Relaxed structures from a DFT study of these cases:
- a Ga vacancy with added 2 H near the interface of amorphous SiO2 on amorphous InGaZnO4 (model 2)
- a Ga vacancy near the interface of amorphous SiO2 on amorphous InGaZnO4 (model 2)

They can include metastable forms and reference structures, such as a clean host or a free molecule. Learned potentials proposed many of the starting structures, and made any amorphous part.

A periodic cell (Ga19H2In20O150Si35Zn20, charge +1), relaxed in HSE06:
246
Lattice="11 0 0 0 11 0 0 0 26.7144" pbc="T T T"
In 10.977 9.049 0.017
O 3.485 9.092 0.029
In 8.353 5.734 0.052
Zn 9.015 1.173 0.215
O 6.961 1.452 0.17
Zn 10.716 3.534 0.591
O 7.2 3.951 0.601
O 6.682 6.889 0.71
Zn 5.855 0.115 0.865
O 6.784 9.45 0.904
O 9.742 10.565 0.985
Zn 2.681 7.573 1.141
Ga 2.541 10.521 1.059
O 9.767 7.861 1.294
Zn 2.37 2.562 1.691
O 3.971 6.283 1.682
O 4.233 0.004 1.775
O 9.532 2.42 1.785
O 1.481 9.159 1.768
O 1.019 4.063 1.994
O 1.654 0.852 2.141
O 9.065 5.352 2.061
In 8.502 9.235 2.232
Zn 10.709 6.578 2.328
Zn 10.587 0.741 2.401
In 7.902 3.443 2.612
In 5.746 6.649 2.575
O 1.499 6.83 2.923
O 3.504 3.336 2.991
In 2.85 5.263 3.135
O 6.609 2.04 3.438
O 7.467 7.666 3.439
Ga 4.56 10.294 3.463
O 8.914 10.815 3.533
Ga 1.656 8.581 3.582
O 6.773 5.096 3.674
In 0.061 3.599 3.757
Ga 8.5 6.006 3.805
O 3.541 8.788 3.754
O 6.331 10.206 3.877
Zn 4.805 2.424 4.049
Zn 1.935 0.81 4.226
O 0.183 1.637 4.236
Ga 7.393 0.669 4.407
O 9.163 4.048 4.378
O 4.457 6.271 4.38
O 10.073 6.746 4.386
O 3.87 0.635 4.533
O 0.885 9.985 4.54
Zn 10.077 0.137 5.114
O 1.509 4.651 5.06
Zn 6.903 8.668 5.145
Ga 5.727 5.192 5.364
Ga 3.716 7.69 5.436
O 1.797 7.768 5.549
O 4.562 3.686 5.622
O 8.604 1.365 5.674
Ga 2.752 3.672 6.099
In 0.232 6.296 6.074
O 5.003 8.971 6.062
O 6.667 6.765 6.165
O 8.281 9.58 6.18
O 2.348 1.871 6.295
O 6.165 0.963 6.412
In 9.029 3.274 6.422
Ga 1.054 9.458 6.354
O 7.032 4.258 6.452
In 4.369 10.997 6.535
O 4.017 6.527 6.95
O 10.971 10.974 6.886
O 9.547 5.298 6.973
O 2.603 10.05 7.137
Zn 7.913 0.387 7.333
Ga 0.86 1.496 7.326
Zn 6.175 2.725 7.266
Ga 7.799 5.834 7.321
O 10.905 8.359 7.449
O 10.826 2.967 7.528
Zn 5.492 7.717 7.531
Ga 9.089 8.846 7.616
O 2.692 4.109 7.895
O 1.025 6.077 8.138
O 8.054 2.282 8.218
Ga 2.928 6.007 8.306
O 8.363 7.349 8.38
O 4.293 0.667 8.666
Zn 3.361 2.494 8.706
Zn 0.32 4.369 8.789
O 8.468 10.102 8.861
O 5.32 3.134 9.019
O 1.686 1.33 9.075
O 7.284 5.255 9.096
In 2.657 10.331 9.149
Ga 0.712 7.78 9.16
O 2.609 7.849 9.159
O 5.488 8.315 9.284
Ga 8.743 2.785 9.837
Ga 5.734 4.757 9.836
O 4.068 5.605 9.786
Ga 8.86 6.211 9.858
O 0.702 9.674 10.044
O 9.62 4.453 10.139
Zn 9.908 10.56 10.103
In 5.561 1.425 10.236
O 10.438 7.186 10.32
O 10.03 1.528 10.363
In 7.106 8.955 10.44
Ga 4.104 8 10.517
Ga 0.799 1.993 10.569
O 1.193 3.807 10.632
O 3.436 9.77 10.986
O 7.443 2.359 11.123
O 6.378 10.812 11.065
O 3.86 2.492 11.178
O 7.978 7.074 11.255
In 3.358 4.662 11.551
O 8.85 9.734 11.63
O 5.647 4.78 11.742
O 3.062 6.893 11.697
H 3.339 1.952 11.789
Zn 10.873 4.726 11.863
O 5.516 8.138 11.899
In 1.624 9.847 11.975
O 1.229 1.025 12.087
In 7.794 0.491 12.398
In 9.704 7.901 12.415
Zn 6.782 3.431 12.697
In 6.675 6.502 12.805
O 2.651 7.726 12.793
O 10.783 6.257 12.959
O 2.166 4.659 13.152
O 6.376 1.719 13.488
O 10.193 3.519 13.546
In 4.396 8.924 13.54
O 0.261 9.112 13.455
O 7.895 4.804 13.56
O 9.351 0.729 13.782
In 0.376 1.84 13.8
H 2.215 3.915 13.811
O 8.164 7.641 13.949
O 2.547 10.131 13.927
Zn 1.398 6.315 13.959
O 5.259 6.881 14.246
O 5.706 10.366 14.178
Si 9.055 4.182 14.544
Si 5.704 0.873 14.731
O 1.998 2.688 14.688
Si 1.177 9.721 14.683
O 4.244 1.432 15.11
O 0.292 0.042 15.158
Si 9.616 10.993 15.21
O 8.23 3.05 15.362
O 8.907 9.597 15.398
Si 8.146 8.17 15.476
O 9.76 5.063 15.725
O 2.112 6.398 15.671
Si 3.167 2.439 15.767
Si 5.307 7.315 15.794
O 3.99 8.311 15.829
O 6.67 1.075 16.036
O 1.406 8.888 16.013
O 3.941 3.816 16.143
O 6.63 8.203 16.056
O 9.271 0.935 16.443
Si 2.51 7.739 16.381
Si 7.982 1.91 16.474
O 8.967 7.325 16.56
O 5.158 6.092 16.802
O 2.496 1.814 17.08
Si 9.384 5.872 17.103
Si 4.616 4.665 17.336
O 5.881 3.879 17.931
O 8.179 5.123 17.876
O 2.726 7.695 17.95
O 7.986 2.484 17.966
O 10.549 6.119 18.195
O 0.511 0.631 18.318
Si 1.791 1.639 18.497
Si 7.379 3.873 18.519
O 3.6 4.885 18.558
O 1.263 3.033 19.128
O 9.872 9.63 19.323
O 2.885 0.956 19.483
Si 2.597 7.869 19.532
Si 10.774 10.967 19.594
Si 10.842 6.464 19.764
O 1.082 7.483 19.909
O 3.074 9.339 19.946
O 7.444 3.868 20.13
Si 3.767 5.277 20.126
O 9.801 1.034 20.338
O 3.565 6.856 20.301
O 0.143 5.032 20.479
O 9.646 7.303 20.493
Si 2.576 10.752 20.523
Si 1.211 3.808 20.553
O 5.227 5.014 20.675
Si 9.258 8.871 20.659
O 0.975 10.652 20.651
O 2.658 4.426 20.919
O 7.66 8.959 20.98
Si 6.51 4.367 21.361
O 0.907 2.7 21.691
Si 9.328 0.505 21.798
O 3.259 0.087 21.931
O 7.713 0.461 21.884
O 9.791 9.901 21.857
O 5.558 9.887 22.214
Si 7.158 9.95 22.192
O 5.974 3.134 22.266
O 7.263 5.462 22.252
O 9.973 1.441 22.937
Si 4.405 10.707 22.986
Si 0.398 2.196 23.127
O 9.559 4.978 23.373
O 8.78 7.386 23.357
Si 8.205 5.869 23.498
O 5.073 1.034 23.621
Si 5.407 2.606 23.662
O 7.733 9.67 23.692
O 1.328 1.19 24.011
O 0.415 3.454 24.127
O 4.012 3.324 24.156
O 0.912 5.968 24.246
O 3.781 9.834 24.185
Si 10.736 4.866 24.444
Si 8.812 8.654 24.361
O 6.525 2.908 24.803
O 3.213 7.31 24.757
O 10.236 9.191 24.823
O 7.51 5.64 24.908
Si 2.041 6.348 25.337
Si 3.965 8.659 25.268
O 5.555 8.374 25.425
Si 1.177 1.279 25.628
Si 3.47 3.504 25.664
O 8.131 8.166 25.781
O 2.755 4.937 25.852
O 10.194 4.886 25.998
O 10.775 1.86 26.186
O 2.376 2.356 26.206
O 1.487 10.826 26.257
Si 6.354 2.917 26.41
O 1.302 7.136 26.541
Si 6.706 8.236 26.521
O 4.739 3.163 26.662

A periodic cell (Ga19H2In20O150Si35Zn20, net moment 1 μB), relaxed in HSE06:
246
Lattice="11 0 0 0 11 0 0 0 26.7144" pbc="T T T"
O 3.477 9.12 0.039
In 8.328 5.728 0.064
In 10.99 9.069 0.084
Zn 9.016 1.182 0.226
O 6.955 1.433 0.161
Zn 10.709 3.549 0.647
O 7.213 3.93 0.561
O 6.651 6.891 0.704
Zn 5.875 0.126 0.95
O 6.807 9.46 0.911
O 9.744 10.585 1.003
Ga 2.535 10.555 1.106
Zn 2.681 7.611 1.208
O 9.772 7.895 1.352
O 3.961 6.309 1.732
O 4.229 0.012 1.803
O 9.503 2.422 1.769
Zn 2.349 2.595 1.78
O 1.487 9.187 1.824
O 0.994 4.085 2.061
O 9.051 5.366 2.061
O 1.641 0.88 2.168
In 8.502 9.276 2.28
Zn 10.709 6.593 2.366
Zn 10.554 0.779 2.457
In 7.903 3.451 2.616
In 5.737 6.685 2.598
O 3.535 3.383 3.013
O 1.495 6.858 2.968
In 2.854 5.299 3.224
O 6.605 2.053 3.416
O 7.469 7.671 3.439
Ga 4.562 10.292 3.493
O 6.758 5.101 3.642
O 8.935 10.852 3.567
Ga 1.655 8.609 3.662
Ga 8.496 6.008 3.816
O 3.549 8.783 3.763
O 6.359 10.23 3.793
In 0.087 3.651 3.869
Zn 4.808 2.426 4.079
O 0.166 1.669 4.244
Zn 1.916 0.843 4.294
O 9.15 4.074 4.39
O 4.446 6.281 4.445
O 10.071 6.736 4.418
O 3.861 0.645 4.528
Ga 7.367 0.709 4.455
O 0.934 10.029 4.644
O 1.551 4.667 5.13
Zn 6.887 8.713 5.116
Zn 10.102 0.154 5.187
Ga 5.749 5.17 5.331
Ga 3.728 7.736 5.495
O 1.801 7.802 5.576
O 8.632 1.378 5.694
O 4.569 3.692 5.668
O 5.045 9.021 6.02
In 0.24 6.36 6.131
O 6.673 6.761 6.093
O 8.286 9.627 6.121
O 6.151 1.043 6.235
Ga 2.773 3.652 6.207
O 2.369 1.846 6.293
O 7.048 4.246 6.402
In 4.333 0.074 6.547
In 9.028 3.269 6.458
Ga 1.118 9.512 6.492
O 0.038 0.016 6.961
O 9.559 5.313 7.034
O 3.969 6.702 7.077
Zn 7.8 0.442 7.306
Zn 6.073 2.778 7.284
Ga 7.788 5.84 7.264
O 2.711 9.918 7.316
Ga 0.954 1.52 7.463
O 10.862 2.999 7.483
Zn 5.613 7.713 7.505
O 10.871 8.375 7.454
Ga 9.061 8.89 7.566
O 2.724 4.185 7.962
O 7.954 2.313 8.197
O 1.033 6.156 8.172
O 8.288 7.42 8.321
Ga 2.935 6.028 8.411
O 4.698 0.351 8.618
Zn 0.2 4.436 8.769
O 8.355 10.154 8.797
O 7.099 5.382 8.956
O 1.744 1.509 9.147
O 5.24 3.116 9.062
Ga 0.609 7.798 9.236
O 5.455 8.552 9.152
In 3.635 9.599 9.175
Zn 3.204 2.858 9.292
O 2.538 7.726 9.601
Ga 8.641 6.205 9.818
Ga 8.575 2.75 9.863
Ga 5.662 4.743 9.885
O 4.09 5.714 9.877
Zn 9.843 10.61 9.989
O 0.455 9.548 10.053
O 9.316 4.447 10.176
In 5.513 1.284 10.262
O 9.919 1.526 10.264
O 10.317 7.031 10.294
In 7.077 9.026 10.285
Ga 0.656 2.062 10.521
O 0.889 3.865 10.581
O 7.322 2.115 11.11
O 3.819 2.218 11.141
O 3.428 10.317 11.106
Ga 3.625 7.005 11.173
O 7.853 7.233 11.171
O 6.146 10.59 11.403
H 3.233 1.524 11.468
O 8.792 9.806 11.546
O 6.18 4.818 11.61
Zn 10.648 4.804 11.747
In 1.509 10.033 11.75
O 5.174 7.787 11.955
O 1.058 1.113 12.053
In 9.63 7.977 12.249
In 7.809 0.473 12.429
O 2.736 5.778 12.376
O 2.556 8.04 12.412
H 4.149 3.132 12.628
In 6.707 6.442 12.784
In 4.495 9.614 12.771
Zn 6.552 3.411 12.902
O 10.602 6.287 12.929
O 0.255 9.133 13.338
O 4.582 3.506 13.42
Zn 1.31 6.859 13.383
O 10.202 3.522 13.583
O 6.502 1.601 13.651
O 7.868 4.755 13.727
O 9.384 0.715 13.806
In 0.459 1.925 13.823
O 8.131 7.669 13.847
O 2.523 10.337 13.765
In 3.609 5.093 14.164
O 5.6 10.313 14.325
O 5.343 6.321 14.446
Si 1.227 9.771 14.501
O 2.111 2.877 14.622
Si 9.061 4.114 14.607
Si 5.746 0.815 14.869
O 0.35 0.029 15.142
O 2.247 6.363 15.156
Si 9.675 10.954 15.197
O 4.312 1.424 15.332
Si 8.182 8.13 15.391
O 8.979 9.535 15.358
O 8.299 2.952 15.457
Si 3.197 2.488 15.743
O 1.458 8.766 15.727
O 9.815 4.962 15.797
Si 5.357 7.228 15.797
O 4.049 8.182 15.78
O 6.657 8.143 15.946
O 3.945 3.957 16.12
Si 2.553 7.645 16.113
O 6.718 0.969 16.181
O 9.32 0.813 16.497
O 8.959 7.246 16.48
Si 8.05 1.808 16.55
O 5.172 6.147 16.997
O 2.435 2.007 17.066
Si 9.385 5.826 17.099
Si 4.7 4.664 17.407
O 2.473 7.399 17.688
O 5.947 3.782 17.856
O 8.19 5.09 17.91
O 8.07 2.42 18.041
O 10.531 6.124 18.2
O 0.505 0.733 18.303
Si 1.788 1.73 18.495
Si 7.422 3.811 18.527
O 3.667 4.718 18.623
O 1.293 3.101 19.192
Si 2.547 7.822 19.244
O 9.853 9.691 19.296
O 2.9 0.987 19.419
O 3.002 9.347 19.471
Si 10.783 0.011 19.559
Si 10.836 6.481 19.758
O 1.102 7.473 19.849
O 3.613 6.92 20.028
O 7.381 3.849 20.134
Si 3.785 5.329 20.125
Si 2.603 10.669 20.32
O 9.861 1.078 20.363
O 0.113 5.064 20.512
O 9.675 7.355 20.489
O 1.013 10.599 20.544
Si 1.223 3.879 20.61
O 5.231 5.139 20.74
Si 9.292 8.921 20.65
O 2.637 4.586 20.966
O 7.705 8.995 21.002
Si 6.495 4.398 21.378
O 0.969 2.756 21.742
O 3.314 10.81 21.743
Si 9.382 0.537 21.817
O 9.853 9.937 21.846
O 7.766 0.484 21.913
O 7.322 5.453 22.244
Si 7.225 9.968 22.235
O 5.909 3.183 22.265
O 5.633 9.854 22.27
Si 4.391 10.643 22.921
O 10.024 1.476 22.952
Si 0.446 2.231 23.17
O 9.598 4.983 23.399
O 8.796 7.385 23.375
O 4.936 1.058 23.47
Si 8.236 5.862 23.511
Si 5.335 2.604 23.641
O 7.821 9.696 23.722
O 1.366 1.211 24.042
O 3.97 3.338 24.179
O 0.459 3.484 24.169
O 3.768 9.825 24.158
O 0.927 5.996 24.294
Si 8.852 8.636 24.401
Si 10.76 4.886 24.491
O 6.474 2.83 24.777
O 3.23 7.319 24.791
O 7.514 5.614 24.901
O 10.279 9.148 24.868
Si 3.965 8.684 25.287
Si 2.055 6.371 25.39
O 5.564 8.426 25.433
Si 1.185 1.299 25.666
Si 3.461 3.517 25.703
O 8.135 8.14 25.795
O 2.763 4.956 25.897
O 10.197 4.901 26.032
O 10.774 1.883 26.187
O 2.371 2.377 26.244
O 1.49 10.844 26.288
Si 6.351 2.892 26.395
Si 6.709 8.251 26.537
O 1.318 7.158 26.59
O 4.746 3.168 26.668

A periodic cell (Ga19H2In20O150Si35Zn20, charge -1), relaxed in HSE06:
246
Lattice="11 0 0 0 11 0 0 0 26.7144" pbc="T T T"
O 3.465 9.135 -0.001
In 8.354 5.774 0.084
In 10.991 9.075 0.051
Zn 9.01 1.188 0.211
O 6.955 1.469 0.156
O 7.197 3.974 0.571
Zn 10.708 3.554 0.651
O 6.654 6.927 0.692
O 6.818 9.492 0.883
Zn 5.891 0.161 0.96
O 9.747 10.583 0.969
Ga 2.535 10.565 1.084
Zn 2.696 7.624 1.202
O 9.765 7.879 1.302
O 9.495 2.421 1.742
O 3.986 6.324 1.723
O 4.233 0.01 1.777
Zn 2.336 2.602 1.803
O 1.491 9.198 1.805
O 1.643 0.879 2.147
O 0.988 4.092 2.063
O 9.073 5.373 2.053
Zn 10.734 6.609 2.344
In 8.511 9.28 2.255
Zn 10.558 0.784 2.44
In 7.919 3.466 2.605
In 5.76 6.697 2.598
O 1.525 6.875 2.933
O 3.551 3.393 2.997
In 2.883 5.315 3.22
O 6.62 2.048 3.362
O 7.503 7.675 3.421
Ga 4.588 10.29 3.467
O 8.963 10.85 3.537
O 6.787 5.116 3.642
Ga 1.686 8.623 3.646
O 3.583 8.778 3.724
O 6.391 10.229 3.744
Ga 8.532 6.014 3.817
In 0.115 3.671 3.898
Zn 4.834 2.427 4.057
O 0.178 1.681 4.2
Zn 1.939 0.865 4.295
Ga 7.379 0.716 4.427
O 9.163 4.095 4.373
O 4.487 6.296 4.444
O 10.119 6.746 4.385
O 3.892 0.64 4.5
O 0.97 10.048 4.626
O 1.607 4.702 5.082
Zn 6.926 8.719 5.102
Zn 10.127 0.169 5.166
Ga 5.796 5.188 5.336
O 1.842 7.827 5.536
Ga 3.762 7.751 5.486
O 8.657 1.393 5.638
O 4.624 3.699 5.62
O 5.086 9.03 5.981
In 0.294 6.395 6.107
O 6.732 6.795 6.094
O 8.342 9.621 6.085
O 6.183 1.054 6.166
O 2.385 1.874 6.2
Ga 2.827 3.669 6.157
In 9.014 3.287 6.432
O 7.068 4.285 6.437
In 4.382 0.069 6.521
Ga 1.164 9.551 6.48
O 0.088 0.056 6.926
O 9.582 5.371 6.99
O 3.996 6.742 7.079
Zn 7.826 0.452 7.268
Zn 6.085 2.78 7.3
O 10.905 3.07 7.313
Ga 7.822 5.889 7.305
O 2.763 9.911 7.304
Ga 0.984 1.587 7.405
O 10.934 8.41 7.441
Zn 5.639 7.715 7.504
Ga 9.13 8.917 7.541
O 2.842 4.218 7.881
O 7.949 2.292 8.125
O 1.095 6.188 8.113
Ga 2.983 6.021 8.414
O 8.394 7.473 8.397
O 4.787 0.336 8.562
Zn 0.016 4.527 8.653
O 8.442 10.195 8.744
O 7.02 5.558 8.958
O 1.78 1.616 9.068
O 5.294 3.122 9.085
O 5.511 8.581 9.13
Ga 0.659 7.815 9.232
In 3.679 9.617 9.179
Zn 3.199 3.013 9.338
O 2.578 7.722 9.642
Ga 8.552 2.695 9.815
O 9.31 4.387 9.852
Ga 5.691 4.752 9.923
O 4.065 5.645 9.935
Ga 8.684 6.145 9.874
Zn 9.932 10.637 9.976
O 9.981 1.558 10.097
O 0.519 9.537 10.083
In 7.23 8.973 10.158
In 5.458 1.246 10.281
O 10.474 6.86 10.287
Ga 0.656 2.201 10.414
O 1.006 3.992 10.364
O 3.5 10.558 11.024
O 7.355 1.959 11.052
O 3.838 2.328 11.141
O 7.944 7.217 11.214
Ga 3.506 6.962 11.253
O 6.184 10.459 11.319
H 3.211 1.662 11.455
Zn 0.471 5.381 11.528
O 8.867 9.786 11.475
O 6.479 4.731 11.566
In 1.586 10.175 11.78
O 1.089 1.256 11.907
O 5.17 7.596 11.889
O 2.501 5.805 12.331
In 7.733 0.358 12.443
In 9.623 8.005 12.367
O 2.704 8.457 12.45
In 4.598 9.511 12.53
H 4.237 3.278 12.574
In 6.695 6.366 12.795
O 10.796 6.433 12.944
Zn 6.609 3.381 13.008
O 4.655 3.73 13.331
Zn 1.444 7.259 13.421
O 0.249 9.205 13.36
O 6.359 1.546 13.584
In 0.848 1.861 13.864
O 10.104 2.83 13.877
O 8.159 7.453 13.914
O 1.955 0.038 14.002
O 7.966 4.425 13.966
In 3.431 5.143 14.08
O 5.263 10.308 14.239
O 8.482 10.77 14.202
O 5.275 6.353 14.439
O 2.195 3.249 14.635
Si 0.922 9.985 14.634
Si 5.536 0.786 14.771
Si 9.087 3.648 14.833
O 4.142 1.53 15.158
O 2.249 6.534 15.152
O 10.828 10.947 15.351
Si 8.176 7.731 15.515
Si 9.27 10.459 15.523
Si 3.223 2.67 15.749
O 1.526 8.97 15.716
O 8.285 2.601 15.803
Si 5.328 7.285 15.773
O 4.074 8.299 15.807
O 9.279 8.865 15.823
O 9.971 4.55 15.917
O 6.661 8.161 15.901
Si 2.568 7.807 16.104
O 6.331 0.873 16.189
O 4.066 4.03 16.163
O 8.473 6.513 16.517
O 8.754 0.206 16.846
Si 7.726 1.441 16.753
O 2.372 2.128 17
O 5.151 6.273 17.032
Si 9.442 5.415 17.178
Si 4.795 4.766 17.429
O 2.446 7.516 17.672
O 6.107 3.986 17.854
O 10.53 6.17 18.133
O 8.64 4.478 18.215
O 0.468 0.826 18.26
O 7.622 1.997 18.27
Si 1.767 1.809 18.443
Si 7.425 3.541 18.668
O 3.757 4.728 18.651
O 1.295 3.164 19.179
Si 2.533 7.881 19.232
O 2.892 1.039 19.335
O 9.876 9.739 19.272
Si 10.769 0.084 19.518
O 2.993 9.4 19.497
Si 10.821 6.52 19.697
O 1.086 7.514 19.826
O 3.603 6.968 20
Si 3.799 5.383 20.132
O 9.838 1.131 20.34
O 7.265 3.682 20.258
Si 2.6 10.753 20.288
O 9.656 7.397 20.43
O 0.1 5.116 20.482
O 1.008 10.708 20.51
Si 1.216 3.941 20.596
Si 9.294 8.966 20.608
O 5.223 5.22 20.811
O 2.627 4.651 20.956
O 7.706 9.049 20.963
Si 6.425 4.375 21.441
O 0.97 2.814 21.731
O 3.32 10.921 21.71
Si 9.385 0.574 21.796
O 9.855 9.974 21.816
O 7.77 0.527 21.915
O 5.628 9.915 22.232
Si 7.222 10.009 22.204
O 5.763 3.191 22.308
O 7.312 5.394 22.288
O 10.041 1.504 22.932
Si 4.372 10.666 22.901
Si 0.46 2.262 23.156
O 8.767 7.386 23.348
O 9.612 4.997 23.405
Si 8.238 5.856 23.523
O 4.903 1.044 23.555
Si 5.266 2.603 23.696
O 7.815 9.707 23.687
O 1.375 1.236 24.029
O 3.735 9.778 24.082
O 3.902 3.333 24.225
O 0.473 3.501 24.172
O 0.937 6.009 24.291
Si 8.842 8.643 24.366
Si 10.771 4.9 24.498
O 6.428 2.872 24.796
O 3.251 7.295 24.79
O 10.277 9.14 24.828
O 7.54 5.624 24.926
Si 3.961 8.685 25.254
Si 2.057 6.379 25.396
O 5.564 8.455 25.407
Si 1.171 1.308 25.655
Si 3.428 3.526 25.753
O 8.128 8.168 25.766
O 2.735 4.966 25.943
O 10.214 4.916 26.037
O 10.756 1.89 26.16
O 2.344 2.38 26.272
O 1.479 10.849 26.264
Si 6.335 2.93 26.416
Si 6.707 8.28 26.516
O 1.322 7.188 26.579
O 4.726 3.185 26.702

A periodic cell (Ga19H2In20O150Si35Zn20, charge +4, net moment 1 μB), relaxed in HSE06:
246
Lattice="11 0 0 0 11 0 0 0 26.7144" pbc="T T T"
Zn 8.964 1.337 0.214
O 6.94 1.538 0.203
Zn 10.732 3.635 0.515
O 7.173 4.02 0.556
O 6.636 6.953 0.682
Zn 5.83 0.162 0.805
O 6.751 9.503 0.878
O 9.66 10.704 1.047
Zn 2.711 7.693 1.12
Ga 2.541 10.605 1.05
O 9.796 7.987 1.266
Zn 2.397 2.648 1.616
O 3.944 6.367 1.659
O 4.227 0.098 1.762
O 9.579 2.535 1.794
O 1.503 9.245 1.793
O 1.05 4.178 1.899
O 9.04 5.476 1.992
O 1.64 0.952 2.137
Zn 10.729 6.658 2.241
In 8.439 9.24 2.189
Zn 10.638 0.853 2.395
In 7.9 3.54 2.537
In 5.714 6.716 2.547
O 3.453 3.413 2.985
O 1.469 6.909 2.975
In 2.835 5.351 3.103
O 7.422 7.758 3.419
Ga 4.596 10.369 3.431
O 9.146 10.801 3.389
O 6.592 2.223 3.482
In 0.109 3.648 3.622
O 6.793 5.171 3.633
Ga 1.679 8.681 3.612
Ga 8.496 6.113 3.729
O 3.593 8.855 3.71
O 6.411 10.373 3.808
Zn 4.753 2.532 4.005
Zn 1.926 0.866 4.188
O 0.2 1.747 4.293
O 9.221 4.141 4.255
O 10.04 6.876 4.325
O 4.46 6.305 4.379
O 3.857 0.708 4.503
Ga 7.124 0.899 4.617
O 0.946 10.092 4.631
O 1.547 4.66 5.022
Zn 10.153 0.175 5.122
Zn 6.92 8.791 5.083
Ga 5.775 5.205 5.299
Ga 3.762 7.768 5.417
O 1.838 7.898 5.503
O 8.619 1.339 5.66
O 4.616 3.733 5.656
In 0.352 6.383 5.834
O 5.083 9.059 5.962
Ga 2.787 3.744 6.142
O 6.711 6.696 6.117
In 9.112 3.316 6.168
O 8.309 9.595 6.199
O 6.13 1.035 6.288
O 7.151 4.16 6.414
In 4.28 0.054 6.481
O 2.417 1.933 6.472
Ga 1.091 9.534 6.488
O 0.027 0.068 6.931
O 9.607 5.336 6.87
O 4.041 6.738 6.996
Zn 7.901 0.297 7.309
Zn 6.112 2.789 7.281
Ga 7.83 5.789 7.291
O 2.695 9.914 7.305
Zn 5.657 7.748 7.44
Ga 0.859 1.589 7.473
O 10.653 2.988 7.579
O 10.874 8.447 7.559
Ga 9.031 8.778 7.664
O 1.2 6.184 7.777
O 2.853 4.181 7.928
Zn 10.944 4.756 8.337
Ga 3.018 6.03 8.314
O 8.263 7.289 8.409
O 4.453 0.55 8.57
O 7.621 1.858 8.557
Zn 3.397 2.405 8.635
O 8.307 9.993 8.912
O 7.208 5.121 9.007
O 5.46 8.671 9.04
O 5.221 3.054 9.139
Ga 0.572 7.561 9.149
In 3.6 9.573 9.136
O 1.713 1.596 9.157
O 2.463 7.649 9.559
O 10.523 6.13 9.727
In 5.989 1.144 9.841
O 4.217 5.817 9.815
Ga 5.668 4.682 9.916
Ga 8.683 5.921 9.906
Ga 8.653 2.495 9.985
O 10.04 1.314 10.134
Zn 9.677 10.418 10.233
In 6.968 8.819 10.4
O 10.982 8.913 10.515
Ga 0.727 1.781 10.635
O 9.143 4.143 10.605
O 3.271 10.22 11.031
Ga 3.674 6.94 11.212
O 7.995 7.034 11.223
O 5.983 10.581 11.246
O 7.405 1.962 11.286
O 3.934 2.268 11.52
O 0.962 3.394 11.619
H 1.802 3.871 11.566
O 8.517 9.687 11.713
O 5.935 4.711 11.759
In 1.473 9.67 11.782
O 5.304 7.809 11.895
O 0.883 0.732 12.12
Zn 10.342 4.607 12.074
H 4.293 4.797 12.1
O 3.412 5.191 12.344
O 2.626 7.871 12.403
In 9.601 8.029 12.376
O 3.663 1.634 12.49
In 7.403 0.267 12.678
Zn 6.992 3.337 12.684
O 10.73 6.347 12.684
In 4.397 9.612 12.713
In 6.743 6.375 12.868
Zn 1.232 7.055 13.52
O 0.338 8.958 13.537
O 8.057 4.712 13.643
O 6.216 1.92 13.709
In 0.711 2.001 13.719
O 9.054 0.636 13.821
O 10.265 3.429 13.81
O 2.565 10.286 13.796
O 8.179 7.571 13.93
O 5.713 10.508 14.09
In 3.466 5.146 14.401
O 2.37 3.098 14.524
O 5.305 6.274 14.47
Si 1.254 9.849 14.593
Si 9.088 4.079 14.756
Si 5.683 0.953 14.886
O 0.287 0.145 14.979
O 2.143 6.517 15.207
Si 9.595 10.974 15.159
O 4.214 1.384 15.428
O 9.088 9.47 15.39
Si 8.199 8.125 15.461
O 8.206 3.016 15.576
O 4.054 8.201 15.744
Si 3.217 2.562 15.825
Si 5.366 7.258 15.8
O 6.624 8.237 15.846
O 9.825 5.024 15.852
O 1.515 8.98 15.914
O 4.072 3.989 16.135
O 6.678 0.979 16.163
Si 2.554 7.782 16.21
O 9.283 0.811 16.48
Si 8.012 1.791 16.61
O 8.824 7.218 16.609
O 2.235 2.175 16.992
O 5.253 6.198 17.014
Si 9.393 5.837 17.206
Si 4.785 4.732 17.486
O 2.557 7.452 17.752
O 5.987 3.812 17.936
O 8.278 5.001 18.006
O 8.022 2.333 18.116
O 10.569 6.202 18.236
O 0.418 0.821 18.271
Si 1.687 1.818 18.478
Si 7.464 3.758 18.624
O 3.658 4.807 18.597
O 1.242 3.189 19.189
O 2.858 1.053 19.297
Si 2.578 7.896 19.321
O 9.818 9.752 19.288
Si 10.737 0.077 19.547
O 3.042 9.42 19.509
Si 10.856 6.57 19.805
O 1.112 7.574 19.874
Si 3.791 5.37 20.135
O 3.616 6.962 20.101
O 7.433 3.809 20.219
Si 2.591 10.774 20.278
O 9.828 1.147 20.359
O 9.674 7.426 20.51
O 1.001 10.682 20.492
Si 1.216 3.947 20.623
O 5.268 5.14 20.645
O 0.14 5.159 20.559
Si 9.267 8.988 20.65
O 2.662 4.595 20.964
O 7.677 9.047 20.987
Si 6.501 4.442 21.385
O 3.291 0 21.698
O 0.948 2.812 21.736
Si 9.336 0.605 21.807
O 9.823 10.008 21.845
O 7.721 0.545 21.9
O 7.288 5.56 22.207
O 5.577 9.925 22.207
Si 7.169 10.03 22.195
O 5.888 3.259 22.287
O 9.974 1.546 22.949
Si 4.356 10.732 22.868
Si 0.401 2.285 23.147
O 9.561 5.033 23.348
O 8.829 7.453 23.382
O 4.932 1.103 23.499
Si 8.218 5.944 23.464
Si 5.312 2.654 23.637
O 7.737 9.741 23.698
O 1.318 1.252 24.021
O 3.712 9.881 24.084
O 3.936 3.384 24.162
O 0.425 3.53 24.17
O 0.897 6.062 24.245
Si 10.73 4.949 24.425
Si 8.804 8.728 24.371
O 6.436 2.894 24.792
O 7.471 5.686 24.847
O 3.203 7.37 24.765
O 10.196 9.325 24.875
Si 3.934 8.752 25.206
Si 2.028 6.417 25.337
O 5.528 8.484 25.384
Si 1.132 1.335 25.627
Si 3.42 3.572 25.667
O 8.107 8.2 25.776
O 2.707 5.001 25.875
O 10.17 4.989 25.975
O 10.726 1.916 26.181
O 2.333 2.409 26.224
O 1.415 10.886 26.29
Si 6.299 2.977 26.392
Si 6.665 8.295 26.481
O 1.301 7.217 26.555
O 4.689 3.231 26.674
In 8.304 5.803 26.691
In 0.045 9.075 26.705
O 3.46 9.212 26.687
